Relaxed surfaces of TeGe6In14S28 (P-1)

Miller indices refer to the conventional cell with roughly a = 10.1 Å, b = 11.6 Å, c = 12.1 Å, alpha = 96.3°, beta = 114.4°, gamma = 111.9°. A slab's termination, or an adsorbate's site, needn't be the most stable one. Unless it was free, the lattice is the bulk crystal's, which may come from another functional.

A (011) slab (12 Ge, 28 In, 56 S and 2 Te atoms), relaxed in r2SCAN with the first 35 atoms held:
98
Lattice="10.2052 0 0 0.3496 17.356 0 0 0 27.4145" pbc="T T F"
S 10.324 15.286 11.361
S 2.676 0.434 11.619
S 8.887 5.669 11.707
S 5.687 3.03 11.806
S 1.102 11.722 11.943
S 9.639 1.601 11.98
S 2.38 4.163 11.998
S 5.421 6.632 12.011
S 1.925 8.222 11.987
S 3.969 14.182 11.972
S 7.017 16.585 11.951
S 8.442 9.092 12.128
S 4.859 10.633 12.328
S 7.738 13.086 12.32
Te 0.968 0.182 13.707
Ge 3.872 2.834 13.716
Ge 6.684 5.28 13.665
Ge 2.79 10.003 13.66
Ge 5.807 12.441 13.75
Ge 8.619 14.887 13.698
Ge 9.702 7.717 13.754
S 4.753 4.635 15.094
S 7.633 7.087 15.086
S 4.049 8.629 15.286
S 8.523 3.539 15.442
S 0.361 9.499 15.428
S 7.071 11.088 15.403
S 10.111 13.558 15.416
S 2.852 16.12 15.434
S 5.474 1.136 15.464
S 1.185 5.998 15.471
S 6.804 14.69 15.609
S 3.604 12.051 15.707
S 9.815 17.287 15.795
S 2.168 2.434 16.053
Te 5.738 8.072 7.269
Ge 2.897 6.103 7.54
Ge 1.389 13.546 7.519
Ge 4.56 16.145 7.583
S 3.667 8.208 8.482
S 9.606 13.18 8.643
S 2.369 15.557 8.624
S 8.912 17.288 8.7
S 1.378 2.307 8.862
S 3.082 12.054 8.93
S 5.982 14.575 8.918
S 4.851 0.63 8.952
S 4.326 4.81 9.002
S 7.166 7.308 9.042
S 10.196 9.651 8.961
S 8.055 3.321 9.127
S 1.094 5.961 9.162
S 6.798 10.898 9.468
In 8.315 15.19 9.861
In 0.547 0.153 10.011
In 3.495 2.567 10.219
In 2.065 10.128 10.221
In 6.662 5.003 10.289
In 9.771 7.648 10.371
In 5.219 12.586 10.39
In 10.244 3.73 10.534
In 7.401 1.314 10.623
In 9.043 11.364 10.699
In 1.877 13.741 10.681
In 3.117 6.211 10.904
In 4.865 16.26 10.876
In 6.235 8.898 11.037
In 7.622 1.467 16.54
In 9.366 11.426 16.501
In 0.434 4.005 16.741
In 3.416 6.446 16.675
In 6.319 8.908 16.746
In 5.128 16.389 16.788
In 2.258 13.941 16.86
In 7.335 5.127 17.077
In 8.971 15.064 17.214
In 0.181 7.71 17.283
In 3.015 10.109 17.328
In 5.794 12.521 17.261
In 1.375 0.171 17.423
In 4.137 2.524 17.626
S 5.651 6.716 17.95
S 8.576 9.264 18.235
S 1.16 11.666 18.246
S 4.452 14.378 18.242
S 7.624 17.019 18.407
S 6.53 3.073 18.483
S 9.479 5.564 18.492
S 2.313 7.986 18.482
S 5.205 10.392 18.523
S 8.14 12.828 18.462
S 0.907 15.354 18.525
S 3.573 0.385 18.711
S 10.101 2.06 18.771
S 2.85 4.478 18.798
Ge 9.426 11.117 19.64
Ge 7.936 1.479 19.827
Ge 0.88 4.056 19.932

A (100) slab (12 Ge, 28 In, 56 S and 2 Te atoms), relaxed in r2SCAN with the first 56 atoms held:
98
Lattice="11.7826 0 0 -1.0028 11.7426 0 0 0 31.7524" pbc="T T F"
S 8.539 9.422 11.542
In 9.036 0.425 11.644
S 5.443 11.553 11.625
Te 6.931 7.248 11.719
In 5.829 2.329 11.793
S 8.419 2.943 11.813
S 5.323 5.075 11.896
S 3.259 2.328 12.068
S 0.368 4.328 12.822
In 2.965 4.789 12.905
S 2.476 7.281 12.928
In -0.063 6.828 12.988
Ge 0.742 11.603 13.014
S -0.303 9.472 13.918
Ge 7.814 4.204 14.047
S 9.448 6.624 14.019
S 6.249 8.556 13.993
In 8.873 9.21 14.156
In 5.549 11.078 14.209
S 8.115 11.705 14.258
S 6.223 2.127 14.415
S 3.088 11.105 14.831
S 1.143 1.199 15.006
In 3.765 1.905 15.2
In 0.461 3.676 15.22
S 3.103 4.321 15.36
S 9.582 3.441 15.534
Ge 1.468 8.7 15.485
S 0.431 6.561 16.219
Ge 8.546 1.302 16.268
S 6.91 5.681 16.392
In 9.552 6.326 16.533
In 6.248 8.097 16.553
S 8.87 8.803 16.747
S 5.923 10.639 16.922
S 3.791 7.875 17.338
S 0.896 10.039 17.495
In 3.462 10.667 17.543
In 1.14 0.792 17.596
S 0.565 3.378 17.734
Ge 2.199 5.798 17.706
S 10.317 0.53 17.835
S 3.764 1.446 17.759
Ge 8.269 10.142 18.738
S 7.537 2.721 18.824
In 10.076 3.174 18.764
In 7.048 5.213 18.848
S 9.646 5.674 18.93
S 6.754 7.674 19.684
S 4.69 4.927 19.856
S 1.594 7.059 19.939
Te 3.082 2.754 20.034
In 4.185 7.673 19.959
In 0.977 9.577 20.108
S 3.567 10.191 20.128
S 1.475 0.58 20.211
Ge 6.896 1.183 7.629
S -0.636 10.5 8.028
S 4.231 11.181 8.083
S 1.993 1.893 8.282
S 10.525 3.443 8.329
In 11.185 1.07 8.664
In 1.743 11.37 8.762
S 8.677 0.274 8.981
S 4.085 7.949 8.982
S 6.079 2.9 9.134
S 7.475 6.222 9.317
S 2.542 5.057 9.423
In 4.997 5.56 9.433
In 8.437 3.878 9.474
Ge 5.576 9.847 9.514
Ge 1.528 3.099 10.296
In 2.106 7.501 10.417
In 10.881 9.683 10.42
S -0.416 7.198 10.475
S 1.687 10.104 10.858
S 11.552 0.473 11.255
S 10.244 9.528 20.497
S 7.323 11.641 20.894
In 10.915 0.319 21.333
In 7.908 2.501 21.335
S 10.429 2.804 21.277
Ge 8.485 6.903 21.457
Ge 4.438 0.155 22.239
In 5.016 4.442 22.319
S 7.472 4.945 22.33
In 1.576 6.123 22.278
S 2.538 3.78 22.435
S 3.934 7.102 22.619
S 5.928 2.053 22.77
S 1.336 9.728 22.771
In 7.268 10.375 22.991
In 10.611 8.932 23.089
S -0.512 6.559 23.423
S 8.021 8.109 23.47
S 4.78 10.564 23.67
S 9.646 11.245 23.725
Ge 3.117 8.819 24.123
